Relaxed structures: Cmc21 Si2N2O(010) on R-3m RbSmSe2(10-14)

2 cells of Si2N2O(010) on 2 of RbSmSe2(10-14), with [100] along [1-210]; the film is strained by −3.3% and −3.8% in the plane and +1.6% along its normal. The learned potential PET-MAD placed the film on the substrate, for up to three pairs of terminations. DFT then relaxed up to 6 Å on each side of the interface, with the rest of the substrate held and the rest of the film rigid, and the same atoms of each slab alone.

The interface (56 N, 28 O, 12 Rb, 24 Se, 56 Si and 12 Sm atoms), relaxed in r2SCAN+rVV10:
188
Lattice="8.578 0 0 0 9.3315 0 0 0 50.4" pbc="T T F"
Se 0.001 2.338 7.198
Se 4.29 2.338 7.198
Rb 2.149 8.867 7.223
Rb 6.438 8.867 7.223
Se 4.288 6.13 7.641
Se 8.577 6.13 7.641
Sm 2.143 4.131 7.666
Sm 6.432 4.131 7.666
Se 2.143 4.208 10.412
Se 6.433 4.208 10.412
Rb -0.001 1.467 10.485
Rb 4.288 1.467 10.485
Sm 4.287 6.205 10.511
Sm 8.576 6.205 10.511
Se 2.142 8.131 10.723
Se 6.431 8.131 10.723
Se 0 6.077 13.405
Se 4.289 6.077 13.405
Rb 2.144 3.417 13.61
Rb 6.434 3.417 13.61
Sm 2.144 8.083 13.61
Sm 6.434 8.083 13.61
Se 0 0.758 13.814
Se 4.289 0.758 13.814
Se 2.144 8.048 16.553
Se 6.434 8.048 16.553
Sm 0 0.723 16.758
Sm 4.289 0.723 16.758
Rb 0 5.389 16.758
Rb 4.289 5.389 16.758
Se 2.144 2.729 16.962
Se 6.434 2.729 16.962
Se 8.575 0.632 19.621
Se 4.303 0.623 19.653
Rb 2.149 7.281 19.77
Rb 6.438 7.265 19.828
Sm 2.148 2.628 19.854
Sm 6.442 2.636 19.89
Se 4.284 4.564 20.245
Se 0.013 4.567 20.26
Se 2.338 2.165 22.756
Rb 0.012 9.229 22.837
Se 6.316 2.344 22.862
Se 2.287 6.532 22.883
Se 6.308 6.411 22.985
Rb 4.398 9.017 23.083
Sm 4.136 4.372 23.319
Sm 0.04 4.659 23.388
O 0.114 2.142 24.834
N 1.98 4.165 24.925
O 0.07 6.689 24.887
Si 1.697 2.509 24.987
Si 1.633 7.271 25.013
Si 7.077 7.263 25.029
N 1.83 8.891 24.997
N 6.899 8.887 25.001
Si 7.124 2.549 25.07
N 7.068 4.205 25.147
O 4.422 4.631 25.713
O 4.37 9.274 25.822
Si 2.793 0.15 26.203
Si 5.945 0.158 26.209
Si 2.815 4.853 26.22
N 2.461 1.829 26.339
Si 6.015 4.863 26.252
N 2.425 6.497 26.345
N 6.295 1.834 26.362
N 6.325 6.518 26.384
N 2.606 4.181 27.781
N 6.107 4.191 27.826
N 2.597 8.852 27.803
N 6.129 8.864 27.815
Si 2.844 2.502 27.883
Si 5.894 2.512 27.901
Si 2.836 7.184 27.886
Si 5.894 7.195 27.905
O 4.368 2.106 28.223
O 4.364 6.768 28.203
O 0.08 4.503 28.571
O 0.08 9.169 28.583
Si 1.599 0.18 29.015
Si 7.14 0.184 29.016
Si 1.601 4.846 29.013
Si 7.139 4.852 29.022
N 1.891 1.852 29.148
N 6.852 1.853 29.156
N 1.898 6.51 29.154
N 6.841 6.515 29.162
N 1.892 4.18 30.569
N 6.856 4.182 30.568
N 1.892 8.846 30.569
N 6.856 8.847 30.568
Si 1.599 2.518 30.708
Si 7.15 2.52 30.707
Si 1.599 7.183 30.708
Si 7.15 7.186 30.707
O 0.086 2.172 31.132
O 0.086 6.838 31.132
O 4.375 4.505 31.383
O 4.375 9.171 31.383
Si 2.862 0.187 31.806
Si 5.889 0.185 31.807
Si 2.862 4.853 31.806
Si 5.889 4.851 31.807
N 2.566 1.848 31.946
N 6.18 1.847 31.944
N 2.566 6.513 31.946
N 6.18 6.513 31.944
N 2.567 4.182 33.356
N 6.181 4.18 33.357
N 2.567 8.847 33.356
N 6.181 8.846 33.357
Si 2.861 2.52 33.495
Si 5.888 2.518 33.496
Si 2.861 7.186 33.495
Si 5.888 7.183 33.496
O 4.375 2.172 33.92
O 4.375 6.838 33.92
O 0.086 4.505 34.171
O 0.086 9.171 34.171
Si 1.6 0.185 34.595
Si 7.151 0.187 34.594
Si 1.6 4.851 34.595
Si 7.151 4.853 34.594
N 1.891 1.847 34.732
N 6.855 1.848 34.734
N 1.891 6.513 34.732
N 6.855 6.513 34.734
N 1.892 4.18 36.145
N 6.856 4.182 36.145
N 1.892 8.846 36.145
N 6.856 8.847 36.145
Si 1.599 2.518 36.284
Si 7.15 2.52 36.283
Si 1.599 7.183 36.284
Si 7.15 7.186 36.283
O 0.086 2.172 36.708
O 0.086 6.838 36.708
O 4.375 4.505 36.959
O 4.375 9.171 36.959
Si 2.862 0.187 37.382
Si 5.889 0.185 37.383
Si 2.862 4.853 37.382
Si 5.889 4.851 37.383
N 2.566 1.848 37.522
N 6.18 1.847 37.52
N 2.566 6.513 37.522
N 6.18 6.513 37.52
N 2.541 4.178 38.922
N 6.213 4.176 38.922
N 2.541 8.844 38.922
N 6.213 8.842 38.922
Si 2.846 2.515 39.08
Si 5.904 2.513 39.08
Si 2.846 7.181 39.08
Si 5.904 7.179 39.08
O 4.375 2.185 39.501
O 4.375 6.851 39.501
O 0.088 4.432 39.957
O 0.088 9.098 39.957
Si 1.623 0.185 40.196
Si 7.131 0.184 40.194
Si 7.131 4.85 40.194
Si 1.623 4.851 40.196
N 1.865 1.85 40.31
N 6.89 1.849 40.306
N 1.865 6.516 40.31
N 6.89 6.515 40.306
N 2.14 4.143 41.691
N 6.613 4.141 41.689
N 2.14 8.809 41.691
N 6.613 8.807 41.689
Si 1.662 2.51 41.925
Si 7.093 2.509 41.92
Si 1.662 7.175 41.925
Si 7.093 7.174 41.92
O 0.087 2.413 42.27
O 0.087 7.078 42.27
Si 2.991 0.36 42.83
Si 5.763 0.355 42.83
Si 2.991 5.025 42.83
Si 5.763 5.021 42.83
N 2.614 1.876 43.137
N 6.136 1.875 43.128
N 2.614 6.542 43.137
N 6.136 6.54 43.128
O 4.375 4.357 43.331
O 4.375 9.023 43.331

The strained slab of Cmc21 Si2N2O(010) alone (56 N, 28 O and 56 Si atoms), relaxed in r2SCAN+rVV10:
140
Lattice="8.578 0 0 0 9.3315 0 0 0 32" pbc="T T F"
O 0.093 2.012 6.701
O 0.093 6.678 6.701
N 1.873 4.178 6.885
N 6.892 4.179 6.885
N 1.873 8.844 6.885
N 6.892 8.845 6.885
Si 1.484 2.665 7.2
Si 7.28 2.666 7.2
Si 1.484 7.331 7.2
Si 7.28 7.332 7.2
O 4.382 0.065 7.744
O 4.382 4.73 7.744
Si 2.811 0.152 8.109
Si 5.953 0.152 8.109
Si 2.811 4.817 8.109
Si 5.953 4.818 8.109
N 2.325 1.784 8.349
N 6.438 1.785 8.348
N 2.325 6.45 8.349
N 6.438 6.451 8.348
N 2.608 4.157 9.723
N 6.156 4.158 9.723
N 2.608 8.823 9.723
N 6.156 8.824 9.723
Si 2.849 2.491 9.844
Si 5.916 2.492 9.844
Si 2.849 7.157 9.844
Si 5.916 7.158 9.844
O 4.382 2.066 10.082
O 4.382 6.732 10.082
O 0.093 4.488 10.522
O 0.093 9.153 10.522
Si 1.621 0.153 10.954
Si 7.144 0.154 10.954
Si 1.621 4.818 10.954
Si 7.144 4.82 10.954
N 1.925 1.818 11.113
N 6.841 1.82 11.112
N 1.925 6.484 11.113
N 6.841 6.485 11.112
N 1.9 4.154 12.515
N 6.864 4.156 12.514
N 1.9 8.82 12.515
N 6.864 8.822 12.514
Si 1.607 2.492 12.654
Si 7.158 2.494 12.653
Si 1.607 7.158 12.654
Si 7.158 7.16 12.653
O 0.093 2.146 13.078
O 0.093 6.812 13.078
O 4.383 4.479 13.329
O 4.383 9.145 13.329
Si 2.869 0.161 13.752
Si 5.897 0.159 13.753
Si 2.869 4.827 13.752
Si 5.897 4.825 13.753
N 2.574 1.822 13.892
N 6.188 1.821 13.89
N 2.574 6.488 13.892
N 6.188 6.487 13.89
N 2.575 4.156 15.303
N 6.189 4.154 15.303
N 2.575 8.822 15.303
N 6.189 8.82 15.303
Si 2.869 2.494 15.442
Si 5.896 2.492 15.442
Si 2.869 7.16 15.442
Si 5.896 7.158 15.442
O 4.382 2.146 15.866
O 4.382 6.812 15.866
O 0.094 4.479 16.117
O 0.094 9.145 16.117
Si 1.608 0.159 16.541
Si 7.159 0.161 16.54
Si 1.608 4.825 16.541
Si 7.159 4.827 16.54
N 1.899 1.821 16.678
N 6.863 1.822 16.68
N 1.899 6.487 16.678
N 6.863 6.488 16.68
N 1.9 4.154 18.091
N 6.864 4.156 18.091
N 1.9 8.82 18.091
N 6.864 8.822 18.091
Si 1.607 2.492 18.23
Si 7.158 2.494 18.23
Si 1.607 7.158 18.23
Si 7.158 7.16 18.23
O 0.093 2.146 18.654
O 0.093 6.812 18.654
O 4.383 4.479 18.905
O 4.383 9.145 18.905
Si 2.869 0.161 19.328
Si 5.897 0.159 19.329
Si 2.869 4.827 19.328
Si 5.897 4.825 19.329
N 2.574 1.822 19.468
N 6.188 1.821 19.467
N 2.574 6.488 19.468
N 6.188 6.487 19.467
N 2.549 4.152 20.869
N 6.22 4.151 20.868
N 2.549 8.818 20.869
N 6.22 8.816 20.868
Si 2.854 2.489 21.026
Si 5.912 2.487 21.026
Si 2.854 7.155 21.026
Si 5.912 7.153 21.026
O 4.382 2.16 21.447
O 4.382 6.825 21.447
O 0.096 4.406 21.903
O 0.096 9.072 21.903
Si 1.631 0.159 22.142
Si 7.138 0.158 22.14
Si 1.631 4.825 22.142
Si 7.138 4.824 22.14
N 1.873 1.824 22.257
N 6.898 1.823 22.252
N 1.873 6.49 22.257
N 6.898 6.489 22.252
N 2.148 4.117 23.637
N 6.621 4.115 23.635
N 2.148 8.783 23.637
N 6.621 8.781 23.635
Si 1.669 2.484 23.871
Si 7.101 2.483 23.866
Si 1.669 7.149 23.871
Si 7.101 7.148 23.866
O 0.095 2.387 24.216
O 0.095 7.053 24.216
Si 2.998 0.334 24.776
Si 5.77 0.33 24.776
Si 2.998 5 24.776
Si 5.77 4.995 24.776
N 6.144 1.849 25.074
N 2.621 1.85 25.083
N 2.621 6.516 25.083
N 6.144 6.515 25.074
O 4.383 4.331 25.277
O 4.383 8.997 25.277

The interface (56 N, 28 O, 12 Rb, 24 Se, 56 Si and 12 Sm atoms), relaxed in r2SCAN+rVV10:
188
Lattice="8.578 0 0 0 9.3315 0 0 0 50.4" pbc="T T F"
Se 0.001 2.338 6.974
Se 4.29 2.338 6.974
Rb 2.149 8.867 7
Rb 6.438 8.867 7
Sm 2.143 4.131 7.442
Sm 6.432 4.131 7.442
Se 4.288 6.13 7.418
Se 8.577 6.13 7.418
Se 2.143 4.208 10.188
Se 6.433 4.208 10.188
Rb -0.001 1.467 10.261
Rb 4.288 1.467 10.261
Sm 4.287 6.205 10.287
Sm 8.576 6.205 10.287
Se 2.142 8.131 10.5
Se 6.431 8.131 10.5
Se 0 6.077 13.182
Se 4.289 6.077 13.182
Rb 2.144 3.417 13.386
Rb 6.434 3.417 13.386
Sm 2.144 8.083 13.386
Sm 6.434 8.083 13.386
Se 0 0.758 13.591
Se 4.289 0.758 13.591
Se 2.144 8.048 16.33
Se 6.434 8.048 16.33
Sm 0 0.723 16.535
Sm 4.289 0.723 16.535
Rb 0 5.389 16.535
Rb 4.289 5.389 16.535
Se 2.144 2.729 16.739
Se 6.434 2.729 16.739
Se 0.003 0.621 19.41
Se 4.292 0.639 19.393
Rb 2.093 7.301 19.633
Rb 6.491 7.3 19.633
Sm 2.108 2.61 19.652
Sm 6.477 2.61 19.651
Se 0.004 4.531 20.104
Se 4.293 4.553 20.081
Rb 4.297 9.127 22.542
Se 1.81 2.033 22.585
Se 6.784 2.033 22.585
Se 1.852 6.432 22.752
Se 6.743 6.432 22.751
Sm 4.296 4.543 23.006
Sm 0.007 4.27 23.447
Rb 0.009 9.062 24.141
O 4.297 2.343 24.245
O 4.297 6.456 24.349
Si 2.691 2.43 24.676
Si 5.904 2.43 24.676
Si 2.793 7.104 24.738
Si 5.802 7.104 24.738
N 2.228 4.046 24.791
N 6.367 4.045 24.791
N 2.702 8.728 24.867
N 5.893 8.727 24.867
N 2.437 1.69 26.18
N 6.159 1.69 26.179
N 2.463 6.357 26.241
N 6.133 6.357 26.24
Si 2.726 4.686 26.3
Si 5.87 4.686 26.3
Si 2.842 0.032 26.393
Si 5.754 0.032 26.393
O 4.298 4.34 26.524
O 0.009 2.07 27.009
O 0.01 6.667 27.015
O 4.298 9.259 27.104
Si 1.53 2.376 27.465
Si 7.066 2.375 27.465
Si 1.515 7.043 27.478
Si 7.082 7.042 27.477
N 1.859 4.029 27.621
N 6.737 4.028 27.62
N 1.778 8.708 27.599
N 6.818 8.706 27.598
N 1.813 1.699 29.011
N 6.785 1.697 29.011
N 1.794 6.371 29.029
N 6.804 6.37 29.029
Si 1.516 0.034 29.158
Si 7.08 0.033 29.157
Si 1.525 4.703 29.158
Si 7.071 4.702 29.157
O 0.009 4.328 29.56
O 0.009 9.027 29.619
O 4.299 2.02 29.828
O 4.299 6.672 29.822
Si 2.786 2.37 30.255
Si 5.813 2.368 30.256
Si 2.786 7.035 30.255
Si 5.813 7.033 30.256
N 2.49 4.03 30.395
N 6.104 4.03 30.393
N 2.49 8.696 30.395
N 6.104 8.696 30.393
N 2.491 1.698 31.805
N 6.105 1.697 31.806
N 2.491 6.364 31.805
N 6.105 6.362 31.806
Si 2.785 0.037 31.944
Si 5.812 0.035 31.945
Si 2.785 4.702 31.944
Si 5.812 4.7 31.945
O 4.298 4.354 32.369
O 4.298 9.02 32.369
O 0.01 2.022 32.62
O 0.01 6.688 32.62
Si 1.524 2.368 33.044
Si 7.075 2.37 33.043
Si 1.524 7.033 33.044
Si 7.075 7.035 33.043
N 1.815 4.03 33.181
N 6.779 4.03 33.183
N 1.815 8.696 33.181
N 6.779 8.696 33.183
N 1.816 1.697 34.594
N 6.78 1.698 34.593
N 1.816 6.362 34.594
N 6.78 6.364 34.593
Si 1.523 0.035 34.733
Si 7.074 0.037 34.732
Si 1.523 4.7 34.733
Si 7.074 4.702 34.732
O 0.009 4.354 35.157
O 0.009 9.02 35.157
O 4.299 2.022 35.408
O 4.299 6.688 35.408
Si 2.786 2.37 35.831
Si 5.813 2.368 35.832
Si 2.786 7.035 35.831
Si 5.813 7.033 35.832
N 2.49 4.03 35.971
N 6.104 4.03 35.969
N 2.49 8.696 35.971
N 6.104 8.696 35.969
N 2.491 1.698 37.381
N 6.105 1.697 37.382
N 2.491 6.364 37.381
N 6.105 6.362 37.382
Si 2.785 0.037 37.52
Si 5.812 0.035 37.521
Si 2.785 4.702 37.52
Si 5.812 4.7 37.521
O 4.298 4.354 37.945
O 4.298 9.02 37.945
O 0.009 2.006 38.185
O 0.009 6.672 38.185
Si 1.52 2.368 38.617
Si 7.077 2.365 38.618
Si 1.52 7.034 38.617
Si 7.077 7.031 38.618
N 1.801 4.033 38.746
N 6.798 4.03 38.745
N 1.801 8.699 38.746
N 6.798 8.696 38.745
N 1.805 1.7 40.167
N 6.791 1.698 40.168
N 1.805 6.365 40.167
N 6.791 6.364 40.168
Si 1.508 0.04 40.29
Si 7.092 0.039 40.289
Si 1.508 4.706 40.29
Si 7.092 4.705 40.289
O 0.01 4.318 40.737
O 0.01 8.983 40.737
O 4.298 2.026 40.969
O 4.298 6.691 40.969
Si 2.763 2.326 41.456
Si 5.833 2.325 41.456
N 2.519 4.013 41.508
N 6.083 4.012 41.509
Si 2.763 6.991 41.456
Si 5.833 6.99 41.456
N 2.519 8.678 41.508
N 6.083 8.678 41.509
Si 2.961 0.2 42.867
Si 5.642 0.194 42.871
Si 2.961 4.866 42.867
Si 5.642 4.86 42.871
N 2.453 1.715 42.995
N 6.139 1.715 42.998
N 2.453 6.381 42.995
N 6.139 6.381 42.998
O 4.299 4.262 43.584
O 4.299 8.928 43.584

The strained slab of Cmc21 Si2N2O(010) alone (56 N, 28 O and 56 Si atoms), relaxed in r2SCAN+rVV10:
140
Lattice="8.578 0 0 0 9.3315 0 0 0 33.6" pbc="T T F"
O 4.306 1.891 7.098
O 4.306 6.557 7.098
N 2.469 4.005 7.686
N 6.143 4.005 7.686
N 2.469 8.671 7.686
N 6.143 8.671 7.686
Si 2.961 2.486 7.807
Si 5.652 2.485 7.806
Si 2.961 7.152 7.807
Si 5.652 7.151 7.807
N 2.514 1.639 9.167
N 6.098 1.638 9.167
Si 2.771 4.618 9.225
Si 5.841 4.617 9.225
N 2.513 6.305 9.168
N 6.098 6.304 9.167
Si 2.771 9.284 9.225
Si 5.841 9.283 9.225
O 4.306 4.35 9.723
O 4.306 9.016 9.723
O 0.017 1.937 9.94
O 0.017 6.603 9.94
Si 1.512 2.327 10.395
Si 7.1 2.326 10.395
Si 1.512 6.993 10.395
Si 7.1 6.992 10.395
N 1.812 3.986 10.516
N 6.799 3.985 10.516
N 1.812 8.652 10.516
N 6.799 8.651 10.516
N 1.808 1.655 11.939
N 6.804 1.653 11.939
N 1.808 6.32 11.939
N 6.804 6.319 11.939
Si 1.527 4.653 12.069
Si 7.084 4.651 12.069
Si 1.527 9.319 12.069
Si 7.084 9.317 12.069
O 0.017 4.294 12.505
O 0.017 8.96 12.505
O 4.306 1.968 12.737
O 4.306 6.634 12.737
Si 2.793 2.325 13.169
Si 5.82 2.323 13.17
Si 2.793 6.99 13.169
Si 5.82 6.988 13.17
N 2.497 3.985 13.309
N 6.111 3.985 13.307
N 2.497 8.651 13.309
N 6.111 8.651 13.307
N 2.498 1.653 14.719
N 6.112 1.652 14.72
N 2.498 6.319 14.719
N 6.112 6.317 14.72
Si 2.792 4.658 14.858
Si 5.819 4.655 14.859
Si 2.792 9.323 14.858
Si 5.819 9.321 14.859
O 4.306 4.309 15.283
O 4.306 8.975 15.283
O 0.018 1.977 15.534
O 0.018 6.643 15.534
Si 1.531 2.323 15.958
Si 7.082 2.325 15.957
Si 1.531 6.988 15.958
Si 7.082 6.99 15.957
N 1.822 3.985 16.095
N 6.786 3.985 16.097
N 1.822 8.651 16.095
N 6.786 8.651 16.097
N 1.823 1.652 17.508
N 6.787 1.653 17.507
N 1.823 6.317 17.508
N 6.787 6.319 17.507
Si 1.53 4.655 17.647
Si 7.081 4.658 17.646
Si 1.53 9.321 17.647
Si 7.081 9.323 17.646
O 0.017 4.309 18.071
O 0.017 8.975 18.071
O 4.307 1.977 18.322
O 4.307 6.643 18.322
Si 2.793 2.325 18.745
Si 5.82 2.323 18.746
Si 2.793 6.99 18.745
Si 5.82 6.988 18.746
N 2.497 3.985 18.885
N 6.111 3.985 18.883
N 2.497 8.651 18.885
N 6.111 8.651 18.883
N 2.498 1.653 20.296
N 6.112 1.652 20.296
N 2.498 6.319 20.296
N 6.112 6.317 20.296
Si 2.792 4.658 20.434
Si 5.819 4.655 20.435
Si 2.792 9.323 20.434
Si 5.819 9.321 20.435
O 4.306 4.309 20.859
O 4.306 8.975 20.859
O 0.017 1.961 21.099
O 0.017 6.627 21.099
Si 1.527 2.323 21.531
Si 7.084 2.32 21.532
Si 1.527 6.989 21.531
Si 7.084 6.986 21.532
N 1.808 3.988 21.66
N 6.805 3.985 21.66
N 1.808 8.654 21.66
N 6.805 8.651 21.66
N 1.812 1.655 23.081
N 6.798 1.653 23.082
N 1.812 6.32 23.081
N 6.798 6.319 23.082
Si 1.515 4.661 23.204
Si 7.099 4.66 23.203
Si 1.515 9.327 23.204
Si 7.099 9.326 23.203
O 0.018 4.273 23.651
O 0.018 8.939 23.651
O 4.305 1.981 23.883
O 4.305 6.646 23.883
Si 2.77 2.281 24.37
Si 5.84 2.28 24.37
N 2.526 3.968 24.422
N 6.091 3.967 24.423
Si 2.77 6.946 24.37
Si 5.84 6.945 24.37
N 2.526 8.634 24.422
N 6.091 8.633 24.423
Si 5.65 0.149 25.785
Si 2.968 0.155 25.781
Si 2.968 4.821 25.781
Si 5.65 4.815 25.785
N 2.461 1.67 25.909
N 6.146 1.67 25.912
N 2.461 6.336 25.909
N 6.146 6.336 25.912
O 4.306 4.217 26.498
O 4.306 8.883 26.498
